Relaxed structures from a DFT study of an adlayer of chd on Ir(211)

They can include metastable forms and reference structures, such as a clean host or a free molecule. Learned potentials proposed many of the starting structures, and made any amorphous part.

A slab (C24H32Ir120), relaxed in rev-vdW-DF2 with the first 60 atoms held:
176
Lattice="13.643 0 0 -2.7286 13.3674 0 0 0 27.5" pbc="T T F"
Ir 6.822 0 6
Ir -0.273 1.337 6
Ir 6.276 2.674 6
Ir -0.819 4.01 6
Ir 5.73 5.347 6
Ir -1.364 6.684 6
Ir 5.184 8.02 6
Ir -1.91 9.357 6
Ir 4.639 10.694 6
Ir -2.456 12.031 6
Ir 2.183 0.446 6.788
Ir 8.732 1.782 6.788
Ir 1.637 3.119 6.788
Ir 8.186 4.456 6.788
Ir 1.091 5.792 6.788
Ir 7.64 7.129 6.788
Ir 0.546 8.466 6.788
Ir 7.094 9.803 6.788
Ir 0 11.139 6.788
Ir 6.549 12.476 6.788
Ir 11.187 0.891 7.575
Ir 4.093 2.228 7.575
Ir 10.642 3.565 7.575
Ir 3.547 4.901 7.575
Ir 10.096 6.238 7.575
Ir 3.002 7.575 7.575
Ir 9.55 8.912 7.575
Ir 2.456 10.248 7.575
Ir 9.004 11.585 7.575
Ir 1.91 12.922 7.575
Ir 0 0 8.363
Ir 6.549 1.337 8.363
Ir -0.546 2.674 8.363
Ir 6.003 4.01 8.363
Ir -1.091 5.347 8.363
Ir 5.457 6.684 8.363
Ir -1.637 8.02 8.363
Ir 4.912 9.357 8.363
Ir -2.183 10.694 8.363
Ir 4.366 12.031 8.363
Ir 9.004 0.446 9.151
Ir 1.91 1.782 9.151
Ir 8.459 3.119 9.151
Ir 1.364 4.456 9.151
Ir 7.913 5.792 9.151
Ir 0.819 7.129 9.151
Ir 7.367 8.466 9.151
Ir 0.273 9.803 9.151
Ir 6.822 11.139 9.151
Ir -0.273 12.476 9.151
Ir 4.366 0.891 9.938
Ir 10.914 2.228 9.938
Ir 3.82 3.565 9.938
Ir 10.369 4.901 9.938
Ir 3.274 6.238 9.938
Ir 9.823 7.575 9.938
Ir 2.729 8.912 9.938
Ir 9.277 10.248 9.938
Ir 2.183 11.585 9.938
Ir 8.732 12.922 9.938
Ir 6.794 0 10.717
Ir 13.34 1.334 10.715
Ir 6.249 2.668 10.72
Ir 12.794 4.005 10.713
Ir 5.703 5.344 10.726
Ir 12.251 6.678 10.715
Ir 5.151 8.012 10.718
Ir 11.706 9.357 10.714
Ir 4.609 10.69 10.717
Ir 11.157 12.021 10.711
Ir 2.152 0.438 11.451
Ir 8.707 1.783 11.463
Ir 1.613 3.119 11.453
Ir 8.167 4.449 11.466
Ir 1.071 5.792 11.458
Ir 7.618 7.122 11.458
Ir 0.524 8.46 11.46
Ir 7.066 9.794 11.455
Ir -0.026 11.134 11.454
Ir 6.519 12.475 11.457
Ir 11.192 0.9 12.306
Ir 4.093 2.245 12.284
Ir 10.639 3.558 12.346
Ir 3.56 4.912 12.31
Ir 10.102 6.227 12.295
Ir 3.006 7.571 12.348
Ir 9.555 8.897 12.282
Ir 2.465 10.236 12.298
Ir 8.997 11.597 12.279
Ir 1.915 12.913 12.281
Ir 6.55 1.342 13.144
Ir -0.544 2.679 13.097
Ir 6.016 4.017 13.131
Ir -1.086 5.352 13.111
Ir 5.468 6.692 13.12
Ir -1.624 8.025 13.098
Ir 4.916 9.36 13.116
Ir 11.457 10.699 13.14
Ir 4.368 12.029 13.109
Ir 10.906 13.365 13.106
Ir 8.954 0.44 13.765
Ir 1.868 1.765 13.767
Ir 8.427 3.109 13.798
Ir 1.31 4.446 13.754
Ir 7.894 5.803 13.778
Ir 0.78 7.117 13.782
Ir 7.333 8.465 13.779
Ir 0.231 9.819 13.761
Ir 6.784 11.124 13.774
Ir -0.322 12.479 13.773
Ir 4.249 0.876 14.48
Ir 9.168 10.232 14.48
Ir 10.895 2.197 14.595
Ir 3.722 3.501 14.58
Ir 10.324 4.907 14.591
Ir 3.201 6.207 14.598
Ir 9.803 7.623 14.575
Ir 2.627 8.914 14.589
Ir 2.126 11.63 14.57
Ir 8.647 12.856 14.579
H 0.18 1.748 15.768
H 5.961 5.871 15.871
H -0.003 9.583 16.094
H 11.957 7.755 16.241
H 7.911 5.551 16.333
C 11.021 7.199 16.332
C 11.113 5.74 16.436
C 3.157 11.173 16.43
H 4.105 11.719 16.44
C 11.863 2.227 16.544
C 3.214 9.712 16.522
C 10.651 1.466 16.638
C 2.956 3.963 16.566
H 12.113 5.313 16.574
C 2.817 5.426 16.614
C 3.988 6.248 16.615
C 9.262 12.708 16.638
H -2.248 12.977 16.611
C 7.989 13.365 16.597
C 13.233 1.59 16.693
C 4.255 3.367 16.663
H 6.367 3.736 16.729
C 9.937 4.975 16.734
C 9.813 7.867 16.726
C 1.997 8.961 16.673
C 1.923 11.849 16.712
H 2.064 3.366 16.771
C 5.379 5.675 16.788
H 4.184 9.266 16.769
H 7.079 12.812 16.843
H 11.826 3.254 16.907
C 13.233 0.094 17.046
H 9.74 1.913 17.048
H 4.279 2.318 16.982
H 1.858 5.825 16.959
H 3.878 7.257 17.012
H 9.915 8.927 16.986
C 0.671 9.639 16.982
H 9.25 11.661 16.965
H 2.008 12.904 16.998
C 5.439 4.177 17.128
H 2.088 7.957 17.091
H 10.088 3.982 17.159
C 8.641 5.64 17.157
H -0.154 11.628 17.248
C 0.804 11.107 17.404
H 0.13 2.144 17.482
C 8.783 7.119 17.536
H 7.805 7.622 17.461
H 5.881 6.248 17.586
H 0.151 9.07 17.772
H 8.21 5.08 18.004
H 10.59 13.346 18.146
H 5.485 4.055 18.23
H 1.016 11.152 18.491
H 9.095 7.194 18.597

A slab (C24H32Ir120), relaxed in rev-vdW-DF2 with the first 60 atoms held:
176
Lattice="13.643 0 0 -2.7286 13.3674 0 0 0 27.5" pbc="T T F"
Ir 6.822 0 6
Ir -0.273 1.337 6
Ir 6.276 2.674 6
Ir -0.819 4.01 6
Ir 5.73 5.347 6
Ir -1.364 6.684 6
Ir 5.184 8.02 6
Ir -1.91 9.357 6
Ir 4.639 10.694 6
Ir -2.456 12.031 6
Ir 2.183 0.446 6.788
Ir 8.732 1.782 6.788
Ir 1.637 3.119 6.788
Ir 8.186 4.456 6.788
Ir 1.091 5.792 6.788
Ir 7.64 7.129 6.788
Ir 0.546 8.466 6.788
Ir 7.094 9.803 6.788
Ir 0 11.139 6.788
Ir 6.549 12.476 6.788
Ir 11.187 0.891 7.575
Ir 4.093 2.228 7.575
Ir 10.642 3.565 7.575
Ir 3.547 4.901 7.575
Ir 10.096 6.238 7.575
Ir 3.002 7.575 7.575
Ir 9.55 8.912 7.575
Ir 2.456 10.248 7.575
Ir 9.004 11.585 7.575
Ir 1.91 12.922 7.575
Ir 0 0 8.363
Ir 6.549 1.337 8.363
Ir -0.546 2.674 8.363
Ir 6.003 4.01 8.363
Ir -1.091 5.347 8.363
Ir 5.457 6.684 8.363
Ir -1.637 8.02 8.363
Ir 4.912 9.357 8.363
Ir -2.183 10.694 8.363
Ir 4.366 12.031 8.363
Ir 9.004 0.446 9.151
Ir 1.91 1.782 9.151
Ir 8.459 3.119 9.151
Ir 1.364 4.456 9.151
Ir 7.913 5.792 9.151
Ir 0.819 7.129 9.151
Ir 7.367 8.466 9.151
Ir 0.273 9.803 9.151
Ir 6.822 11.139 9.151
Ir -0.273 12.476 9.151
Ir 4.366 0.891 9.938
Ir 10.914 2.228 9.938
Ir 3.82 3.565 9.938
Ir 10.369 4.901 9.938
Ir 3.274 6.238 9.938
Ir 9.823 7.575 9.938
Ir 2.729 8.912 9.938
Ir 9.277 10.248 9.938
Ir 2.183 11.585 9.938
Ir 8.732 12.922 9.938
Ir 13.344 1.331 10.717
Ir 6.246 2.67 10.717
Ir 12.798 4.008 10.721
Ir 5.697 5.342 10.722
Ir 12.249 6.679 10.718
Ir 5.156 8.015 10.722
Ir 11.7 9.349 10.716
Ir 4.61 10.689 10.711
Ir 11.159 12.033 10.714
Ir 4.066 13.362 10.708
Ir 2.155 0.448 11.458
Ir 8.708 1.782 11.456
Ir 1.616 3.12 11.461
Ir 8.162 4.455 11.463
Ir 1.074 5.784 11.466
Ir 7.62 7.121 11.463
Ir 0.52 8.46 11.453
Ir 7.07 9.795 11.457
Ir -0.033 11.135 11.451
Ir 6.517 12.468 11.451
Ir 11.186 0.905 12.28
Ir 4.094 2.229 12.304
Ir 10.653 3.577 12.306
Ir 10.101 6.229 12.35
Ir 3.009 7.559 12.3
Ir 9.552 8.9 12.296
Ir 2.46 10.236 12.275
Ir 9.014 11.574 12.283
Ir 1.909 12.926 12.278
Ir 3.549 4.901 12.354
Ir 0.008 0.012 13.148
Ir 6.555 1.336 13.097
Ir -0.545 2.675 13.122
Ir 6.006 4.016 13.115
Ir -1.077 5.362 13.111
Ir 5.469 6.685 13.129
Ir -1.635 8.029 13.121
Ir 4.92 9.357 13.107
Ir -2.183 10.696 13.098
Ir 4.36 12.032 13.129
Ir 8.963 0.425 13.769
Ir 1.88 1.793 13.781
Ir 8.411 3.109 13.762
Ir 1.331 4.436 13.797
Ir 7.883 5.778 13.79
Ir 0.776 7.156 13.759
Ir 7.333 8.474 13.768
Ir 0.226 9.808 13.773
Ir 6.776 11.144 13.773
Ir -0.316 12.463 13.767
Ir 2.068 11.564 14.474
Ir 8.619 12.906 14.478
Ir 4.318 0.832 14.556
Ir 10.822 2.159 14.579
Ir 3.812 3.564 14.619
Ir 10.338 4.868 14.599
Ir 3.151 6.251 14.603
Ir 9.741 7.575 14.589
Ir 2.692 8.966 14.563
Ir 9.221 10.287 14.57
H -0.417 4.421 15.831
H 0.48 7.088 16.112
H 7.14 8.154 16.131
H 6.072 3.325 16.179
C 5.12 2.806 16.323
H 1.914 1.306 16.384
C 5.165 1.352 16.433
C 3.737 8.507 16.421
H 4.71 9.005 16.409
C 10.264 9.851 16.426
H 11.198 10.421 16.436
H 6.139 0.867 16.547
C 3.718 7.046 16.543
C 10.356 8.391 16.511
C 11.387 1.998 16.65
C 10.113 2.65 16.582
C 10.039 4.118 16.63
C 11.247 4.889 16.574
C 3.946 0.637 16.695
H -0.13 2.276 16.672
C 12.617 4.254 16.742
C 2.456 6.375 16.677
C 9.164 7.607 16.686
H 11.339 7.967 16.739
C 2.545 9.259 16.697
C 9.014 10.494 16.714
H 9.201 2.092 16.805
C 3.968 3.528 16.767
H 4.655 6.553 16.828
H 11.373 0.949 16.973
H 9.116 4.555 17.022
H 11.189 5.912 16.951
C 1.173 7.131 16.985
C 7.822 8.249 17.008
H 2.695 10.313 16.963
H 9.072 11.551 17
H 1.323 12.964 17.015
C 12.614 2.757 17.089
H 4.186 4.54 17.115
H 2.468 5.363 17.076
H 9.296 6.61 17.108
C 2.687 1.341 17.176
H 0.46 9.168 17.227
H 6.945 10.223 17.25
C 1.385 8.592 17.394
C 7.916 9.726 17.411
H -0.503 4.8 17.545
C 2.931 2.797 17.595
H 1.975 3.346 17.595
H 0.643 6.602 17.795
H 7.332 7.674 17.814
H 2.265 0.781 18.028
H 12.676 2.637 18.19
H 1.593 8.634 18.482
H 8.125 9.79 18.498
H 3.296 2.811 18.642

A slab (C24H32Ir120), relaxed in rev-vdW-DF2 with the first 60 atoms held:
176
Lattice="13.643 0 0 -2.7286 13.3674 0 0 0 27.5" pbc="T T F"
Ir 6.822 0 6
Ir -0.273 1.337 6
Ir 6.276 2.674 6
Ir -0.819 4.01 6
Ir 5.73 5.347 6
Ir -1.364 6.684 6
Ir 5.184 8.02 6
Ir -1.91 9.357 6
Ir 4.639 10.694 6
Ir -2.456 12.031 6
Ir 2.183 0.446 6.788
Ir 8.732 1.782 6.788
Ir 1.637 3.119 6.788
Ir 8.186 4.456 6.788
Ir 1.091 5.792 6.788
Ir 7.64 7.129 6.788
Ir 0.546 8.466 6.788
Ir 7.094 9.803 6.788
Ir 0 11.139 6.788
Ir 6.549 12.476 6.788
Ir 11.187 0.891 7.575
Ir 4.093 2.228 7.575
Ir 10.642 3.565 7.575
Ir 3.547 4.901 7.575
Ir 10.096 6.238 7.575
Ir 3.002 7.575 7.575
Ir 9.55 8.912 7.575
Ir 2.456 10.248 7.575
Ir 9.004 11.585 7.575
Ir 1.91 12.922 7.575
Ir 0 0 8.363
Ir 6.549 1.337 8.363
Ir -0.546 2.674 8.363
Ir 6.003 4.01 8.363
Ir -1.091 5.347 8.363
Ir 5.457 6.684 8.363
Ir -1.637 8.02 8.363
Ir 4.912 9.357 8.363
Ir -2.183 10.694 8.363
Ir 4.366 12.031 8.363
Ir 9.004 0.446 9.151
Ir 1.91 1.782 9.151
Ir 8.459 3.119 9.151
Ir 1.364 4.456 9.151
Ir 7.913 5.792 9.151
Ir 0.819 7.129 9.151
Ir 7.367 8.466 9.151
Ir 0.273 9.803 9.151
Ir 6.822 11.139 9.151
Ir -0.273 12.476 9.151
Ir 4.366 0.891 9.938
Ir 10.914 2.228 9.938
Ir 3.82 3.565 9.938
Ir 10.369 4.901 9.938
Ir 3.274 6.238 9.938
Ir 9.823 7.575 9.938
Ir 2.729 8.912 9.938
Ir 9.277 10.248 9.938
Ir 2.183 11.585 9.938
Ir 8.732 12.922 9.938
Ir 13.341 1.337 10.719
Ir 6.251 2.666 10.714
Ir 12.795 4.005 10.719
Ir 5.702 5.344 10.719
Ir 12.251 6.679 10.718
Ir 5.149 8.013 10.718
Ir 11.706 9.356 10.717
Ir 4.608 10.69 10.717
Ir 11.156 12.023 10.712
Ir 4.066 13.365 10.715
Ir 2.151 0.442 11.452
Ir 8.708 1.781 11.459
Ir 1.614 3.121 11.459
Ir 8.17 4.448 11.463
Ir 1.073 5.794 11.46
Ir 7.613 7.122 11.459
Ir 0.524 8.457 11.466
Ir 7.064 9.795 11.453
Ir -0.03 11.134 11.452
Ir 6.52 12.475 11.456
Ir 11.197 0.904 12.307
Ir 4.094 2.235 12.28
Ir 10.646 3.559 12.347
Ir 3.555 4.9 12.304
Ir 10.106 6.227 12.298
Ir 3.001 7.572 12.35
Ir 9.557 8.895 12.283
Ir 2.461 10.235 12.299
Ir 8.996 11.598 12.278
Ir 1.913 12.911 12.276
Ir 13.636 0.002 13.108
Ir 6.547 1.341 13.14
Ir -0.531 2.693 13.113
Ir 6.023 4.015 13.103
Ir -1.08 5.353 13.122
Ir 5.463 6.69 13.115
Ir -1.625 8.024 13.109
Ir 4.909 9.358 13.118
Ir 11.452 10.7 13.14
Ir 4.368 12.027 13.107
Ir 8.951 0.437 13.761
Ir 1.873 1.771 13.77
Ir 8.427 3.102 13.788
Ir 1.342 4.471 13.78
Ir 7.884 5.801 13.767
Ir 0.784 7.108 13.794
Ir 7.326 8.467 13.776
Ir 0.22 9.828 13.756
Ir 6.78 11.123 13.771
Ir -0.326 12.482 13.771
Ir 4.252 0.87 14.476
Ir 9.164 10.232 14.478
Ir 10.882 2.194 14.597
Ir 3.776 3.509 14.561
Ir 10.292 4.899 14.589
Ir 3.269 6.242 14.616
Ir 9.773 7.615 14.575
Ir 2.597 8.922 14.596
Ir 2.132 11.638 14.564
Ir 8.644 12.855 14.575
H 0.134 1.8 15.827
H -0.093 9.722 16.037
H 7.713 5.481 16.135
H 5.532 6.028 16.167
C 4.583 5.507 16.315
H 1.374 4.029 16.408
C 4.627 4.053 16.431
C 10.827 7.17 16.424
H 11.762 7.737 16.43
C 3.13 11.176 16.443
H 5.602 3.568 16.547
C 10.919 5.71 16.508
C 3.128 9.714 16.549
H 4.097 11.686 16.46
C 10.594 1.434 16.631
C 11.791 2.221 16.571
C 9.243 12.7 16.637
H -2.275 13.013 16.614
C 7.959 13.336 16.585
C 13.17 1.607 16.733
C 3.407 3.342 16.702
C 9.727 4.928 16.69
H 11.905 5.285 16.727
C 9.58 7.815 16.72
C 1.874 9.021 16.656
C 1.918 11.902 16.699
C 3.436 6.234 16.764
H 4.067 9.232 16.842
H 7.057 12.765 16.821
H 11.723 3.243 16.948
C 0.572 9.751 16.936
H 9.664 1.86 17.019
H 3.512 2.305 17.032
C 8.389 5.571 17.016
H 9.641 8.872 17.008
H 9.246 11.651 16.958
H 2.04 12.957 16.977
C 13.197 0.105 17.058
H 9.857 3.93 17.109
H 3.658 7.249 17.101
H 1.898 8.01 17.051
C 2.157 4.057 17.19
H -0.176 11.773 17.195
H 7.513 7.544 17.266
C 8.484 7.047 17.422
C 0.755 11.209 17.368
H 0.037 2.153 17.544
C 2.407 5.511 17.605
H 1.449 6.059 17.611
H 0.015 9.198 17.712
H 7.895 4.995 17.818
H 1.746 3.503 18.051
H 10.557 13.338 18.155
H 8.698 7.109 18.508
H 0.946 11.239 18.461
H 2.782 5.529 18.648

A slab (C30H40Ir120), relaxed in rev-vdW-DF2 with the first 60 atoms held:
190
Lattice="13.643 0 0 -2.7286 13.3674 0 0 0 27.5" pbc="T T F"
Ir 6.822 0 6
Ir -0.273 1.337 6
Ir 6.276 2.674 6
Ir -0.819 4.01 6
Ir 5.73 5.347 6
Ir -1.364 6.684 6
Ir 5.184 8.02 6
Ir -1.91 9.357 6
Ir 4.639 10.694 6
Ir -2.456 12.031 6
Ir 2.183 0.446 6.788
Ir 8.732 1.782 6.788
Ir 1.637 3.119 6.788
Ir 8.186 4.456 6.788
Ir 1.091 5.792 6.788
Ir 7.64 7.129 6.788
Ir 0.546 8.466 6.788
Ir 7.094 9.803 6.788
Ir 0 11.139 6.788
Ir 6.549 12.476 6.788
Ir 11.187 0.891 7.575
Ir 4.093 2.228 7.575
Ir 10.642 3.565 7.575
Ir 3.547 4.901 7.575
Ir 10.096 6.238 7.575
Ir 3.002 7.575 7.575
Ir 9.55 8.912 7.575
Ir 2.456 10.248 7.575
Ir 9.004 11.585 7.575
Ir 1.91 12.922 7.575
Ir 0 0 8.363
Ir 6.549 1.337 8.363
Ir -0.546 2.674 8.363
Ir 6.003 4.01 8.363
Ir -1.091 5.347 8.363
Ir 5.457 6.684 8.363
Ir -1.637 8.02 8.363
Ir 4.912 9.357 8.363
Ir -2.183 10.694 8.363
Ir 4.366 12.031 8.363
Ir 9.004 0.446 9.151
Ir 1.91 1.782 9.151
Ir 8.459 3.119 9.151
Ir 1.364 4.456 9.151
Ir 7.913 5.792 9.151
Ir 0.819 7.129 9.151
Ir 7.367 8.466 9.151
Ir 0.273 9.803 9.151
Ir 6.822 11.139 9.151
Ir -0.273 12.476 9.151
Ir 4.366 0.891 9.938
Ir 10.914 2.228 9.938
Ir 3.82 3.565 9.938
Ir 10.369 4.901 9.938
Ir 3.274 6.238 9.938
Ir 9.823 7.575 9.938
Ir 2.729 8.912 9.938
Ir 9.277 10.248 9.938
Ir 2.183 11.585 9.938
Ir 8.732 12.922 9.938
Ir 13.345 1.336 10.72
Ir 6.248 2.665 10.712
Ir 12.797 4.007 10.725
Ir 5.7 5.338 10.701
Ir 12.252 6.676 10.726
Ir 5.159 8.017 10.699
Ir 11.711 9.351 10.712
Ir 4.606 10.696 10.707
Ir 11.167 12.027 10.709
Ir 4.063 13.356 10.714
Ir 7.624 7.112 11.446
Ir 7.067 9.795 11.447
Ir 2.159 0.441 11.48
Ir 8.714 1.772 11.454
Ir 1.626 3.12 11.462
Ir 8.165 4.439 11.453
Ir 1.073 5.796 11.463
Ir 0.519 8.47 11.481
Ir -0.023 11.137 11.497
Ir 6.515 12.467 11.453
Ir 11.189 0.901 12.297
Ir 4.101 2.23 12.319
Ir 10.654 3.558 12.346
Ir 3.541 4.914 12.328
Ir 10.114 6.216 12.315
Ir 3.001 7.598 12.306
Ir 9.569 8.881 12.293
Ir 2.434 10.251 12.31
Ir 9.012 11.595 12.276
Ir 1.894 12.94 12.328
Ir -0.001 0.015 13.097
Ir 6.568 1.322 13.083
Ir -0.536 2.687 13.13
Ir 6.001 4.008 13.108
Ir -1.074 5.343 13.143
Ir 5.478 6.678 13.051
Ir 12.006 8.007 13.106
Ir 4.918 9.368 13.067
Ir 11.442 10.693 13.075
Ir 4.33 12.013 13.143
Ir 8.963 0.39 13.749
Ir 7.864 5.766 13.746
Ir 7.335 8.449 13.747
Ir 1.869 1.816 13.767
Ir 8.41 3.103 13.768
Ir 1.344 4.477 13.796
Ir 0.805 7.108 13.777
Ir 0.225 9.769 13.842
Ir 6.782 11.115 13.765
Ir -0.331 12.507 13.841
Ir 9.153 10.197 14.48
Ir 4.402 0.939 14.595
Ir 10.773 2.145 14.596
Ir 3.753 3.606 14.617
Ir 10.281 4.853 14.607
Ir 3.377 6.311 14.581
Ir 9.705 7.567 14.605
Ir 2.778 8.943 14.591
Ir 8.707 12.843 14.568
Ir 2.018 11.57 14.656
H 6.383 7.849 15.599
H 6.926 2.56 15.733
H 11.386 9.625 15.896
C -0.115 9.723 15.943
H 10.993 11.837 15.879
C -0.619 12.493 15.948
H 8.574 0.258 16.032
H -1.33 7.385 15.961
H 5.702 9.992 16.064
H 1.914 0.176 16.193
H 0.101 8.686 16.212
C 4.659 6.77 16.311
C 0.948 10.63 16.401
C 0.714 12.016 16.404
C 12.114 0.339 16.459
H 13.204 0.319 16.497
C 5.387 1.242 16.512
H 5.115 5.814 16.505
C 5.681 7.86 16.472
C 3.688 9.419 16.505
C -1.476 10.137 16.473
C -1.751 11.636 16.476
C 10.059 1.739 16.635
C 11.492 1.653 16.573
C 3.399 2.768 16.615
C 9.467 5.305 16.563
C 9.218 6.748 16.593
C 3.975 1.439 16.66
C 6.359 2.388 16.672
C 4.268 3.883 16.698
C 10.81 4.832 16.697
C 3.281 6.953 16.658
C 10.31 7.658 16.69
C 2.778 8.323 16.686
C 5.165 9.268 16.706
C 8.614 12.52 16.698
H 5.781 0.269 16.828
H 6.335 4.533 16.791
H 8.623 4.643 16.782
H 3.36 10.412 16.818
C 9.205 0.514 16.919
H 12.14 2.473 16.897
H 2.341 2.873 16.872
H -0.759 5.353 16.893
H 8.22 7.086 16.872
C 11.744 7.191 16.884
H 9.615 2.659 17.018
H 9.174 11.625 16.992
C 5.705 3.691 17.128
H 10.914 3.821 17.066
H 3.796 4.761 17.123
H 10.067 8.639 17.104
H 1.658 10.278 17.144
H 1.306 12.566 17.135
H 3.358 0.716 17.178
C 11.898 5.716 17.232
H 2.704 6.204 17.21
H 1.802 8.456 17.154
H 6.668 11.74 17.188
H 6.311 7.55 17.326
H 7.111 2.1 17.422
C 7.266 12.648 17.358
H -1.545 9.769 17.514
H -1.965 11.969 17.512
H 8.483 0.768 17.712
H -1.429 7.792 17.677
H 5.37 9.574 17.752
H 5.703 3.734 18.236
H 11.879 5.59 18.334
H 7.445 12.709 18.451

A slab (C30H40Ir120), relaxed in rev-vdW-DF2 with the first 60 atoms held:
190
Lattice="13.643 0 0 -2.7286 13.3674 0 0 0 27.5" pbc="T T F"
Ir 6.822 0 6
Ir -0.273 1.337 6
Ir 6.276 2.674 6
Ir -0.819 4.01 6
Ir 5.73 5.347 6
Ir -1.364 6.684 6
Ir 5.184 8.02 6
Ir -1.91 9.357 6
Ir 4.639 10.694 6
Ir -2.456 12.031 6
Ir 2.183 0.446 6.788
Ir 8.732 1.782 6.788
Ir 1.637 3.119 6.788
Ir 8.186 4.456 6.788
Ir 1.091 5.792 6.788
Ir 7.64 7.129 6.788
Ir 0.546 8.466 6.788
Ir 7.094 9.803 6.788
Ir 0 11.139 6.788
Ir 6.549 12.476 6.788
Ir 11.187 0.891 7.575
Ir 4.093 2.228 7.575
Ir 10.642 3.565 7.575
Ir 3.547 4.901 7.575
Ir 10.096 6.238 7.575
Ir 3.002 7.575 7.575
Ir 9.55 8.912 7.575
Ir 2.456 10.248 7.575
Ir 9.004 11.585 7.575
Ir 1.91 12.922 7.575
Ir 0 0 8.363
Ir 6.549 1.337 8.363
Ir -0.546 2.674 8.363
Ir 6.003 4.01 8.363
Ir -1.091 5.347 8.363
Ir 5.457 6.684 8.363
Ir -1.637 8.02 8.363
Ir 4.912 9.357 8.363
Ir -2.183 10.694 8.363
Ir 4.366 12.031 8.363
Ir 9.004 0.446 9.151
Ir 1.91 1.782 9.151
Ir 8.459 3.119 9.151
Ir 1.364 4.456 9.151
Ir 7.913 5.792 9.151
Ir 0.819 7.129 9.151
Ir 7.367 8.466 9.151
Ir 0.273 9.803 9.151
Ir 6.822 11.139 9.151
Ir -0.273 12.476 9.151
Ir 4.366 0.891 9.938
Ir 10.914 2.228 9.938
Ir 3.82 3.565 9.938
Ir 10.369 4.901 9.938
Ir 3.274 6.238 9.938
Ir 9.823 7.575 9.938
Ir 2.729 8.912 9.938
Ir 9.277 10.248 9.938
Ir 2.183 11.585 9.938
Ir 8.732 12.922 9.938
Ir 13.345 1.336 10.717
Ir 6.248 2.665 10.712
Ir 12.799 4.007 10.718
Ir 5.7 5.338 10.701
Ir 12.252 6.678 10.726
Ir 5.158 8.017 10.7
Ir 11.711 9.35 10.713
Ir 4.606 10.697 10.709
Ir 11.166 12.026 10.71
Ir 4.063 13.356 10.715
Ir 7.624 7.116 11.446
Ir 7.067 9.797 11.449
Ir 2.159 0.44 11.479
Ir 8.713 1.773 11.454
Ir 1.627 3.119 11.461
Ir 8.164 4.44 11.454
Ir 1.077 5.796 11.461
Ir 0.517 8.469 11.483
Ir -0.024 11.136 11.496
Ir 6.514 12.468 11.455
Ir 11.188 0.903 12.294
Ir 4.102 2.229 12.318
Ir 10.656 3.555 12.336
Ir 3.545 4.914 12.329
Ir 10.113 6.219 12.31
Ir 3.002 7.598 12.307
Ir 9.569 8.877 12.297
Ir 2.431 10.25 12.314
Ir 9.008 11.595 12.279
Ir 1.896 12.937 12.329
Ir -0.003 0.014 13.091
Ir 6.569 1.322 13.085
Ir -0.532 2.686 13.125
Ir 6.006 4.01 13.109
Ir -1.068 5.341 13.123
Ir 5.48 6.68 13.052
Ir 12.002 8 13.122
Ir 4.916 9.37 13.07
Ir 11.439 10.691 13.073
Ir 4.33 12.015 13.147
Ir 7.868 5.774 13.743
Ir 8.967 0.401 13.757
Ir 1.869 1.814 13.766
Ir 8.416 3.1 13.769
Ir 1.347 4.474 13.794
Ir 0.805 7.102 13.776
Ir 7.335 8.452 13.751
Ir 0.207 9.761 13.845
Ir 6.781 11.12 13.769
Ir -0.33 12.507 13.835
Ir 9.153 10.202 14.482
Ir 4.401 0.933 14.594
Ir 10.799 2.163 14.589
Ir 3.754 3.6 14.614
Ir 10.295 4.862 14.574
Ir 3.383 6.31 14.584
Ir 9.708 7.575 14.64
Ir 2.767 8.939 14.594
Ir 8.704 12.855 14.567
Ir 2.001 11.559 14.662
H 6.354 7.911 15.583
H 6.99 2.468 15.759
H 10.986 11.78 15.753
C -0.174 9.688 15.939
C -0.64 12.474 15.938
H -1.18 6.477 15.991
H 8.638 0.413 16.137
H 11.322 9.551 16.09
H 5.658 10.032 16.097
H 1.907 0.158 16.192
H 0.013 8.637 16.205
C 4.668 6.783 16.317
H 13.274 0.312 16.419
C 12.186 0.365 16.42
C 0.905 10.585 16.392
C -1.799 11.626 16.422
C 0.682 11.976 16.401
C 5.39 1.214 16.511
C 11.612 1.702 16.535
H 5.141 5.835 16.514
C 9.053 6.633 16.509
C 5.669 7.895 16.473
C 3.652 9.417 16.518
C -1.501 10.138 16.526
C 3.423 2.761 16.622
H 6.374 4.495 16.646
C 10.974 5.012 16.603
C 9.558 5.255 16.556
H 7.975 6.762 16.607
C 3.98 1.424 16.661
C 10.191 1.843 16.67
C 6.377 2.345 16.677
C 4.302 3.871 16.682
C 3.286 6.943 16.661
C 2.76 8.304 16.687
C 5.129 9.29 16.725
C 8.656 12.576 16.705
H 5.775 0.236 16.82
H 12.301 2.508 16.805
C 9.949 7.698 16.831
H 3.306 10.401 16.838
H 2.37 2.882 16.894
H 8.848 4.478 16.856
C 11.95 6.132 16.906
C 9.306 0.65 16.998
H 11.282 4.044 16.985
H 9.197 11.668 16.993
H 9.823 2.784 17.077
C 5.752 3.685 17.067
H 3.843 4.754 17.111
H 1.776 8.417 17.142
H 1.61 10.227 17.136
H 1.274 12.521 17.137
H 3.356 0.702 17.172
H 2.722 6.184 17.214
H 9.492 8.633 17.174
H 6.323 7.596 17.313
H 6.7 11.869 17.264
H -2.101 12 17.421
C 7.338 12.755 17.41
H 7.088 2.055 17.465
H -0.904 5.752 17.578
C 11.219 7.295 17.561
H -1.453 9.891 17.603
H 11.902 8.133 17.702
H 8.629 0.933 17.821
H 5.325 9.583 17.776
H 5.796 3.805 18.169
H 7.56 12.809 18.496
H 10.893 6.987 18.576
